Relaxed crystal structures

LiBH4 (P63), relaxed in r2SCAN:
{"group": "P6_3", "cell": {"a": 4.093, "c": 6.763}, "sites": [["Li", "2b", "1/3", "2/3", 0.877], ["B", "2b", "1/3", "2/3", 0.5265], ["H", "2b", "1/3", "2/3", 0.3475], ["H", "6c", 0.3425, 0.3925, 0.589]]}

LiBH4 (P63mc), relaxed in r2SCAN:
{"group": "P6_3mc", "cell": {"a": 4.173, "c": 6.458}, "sites": [["Li", "2a", 0, 0, 0.07], ["B", "2b", "1/3", "2/3", 0.2384], ["H", "2b", "1/3", "2/3", 0.0503], ["H", "6c", 0.1762, 0.3524, 0.305]]}

LiBH4 (I-42m), relaxed in r2SCAN:
{"group": "I-42m", "cell": {"a": 4.267, "c": 5.023}, "sites": [["B", "2a", 0, 0, 0], ["Li", "2b", 0, 0, 0.5], ["H", "8i", 0.1651, 0.1651, 0.1394]]}
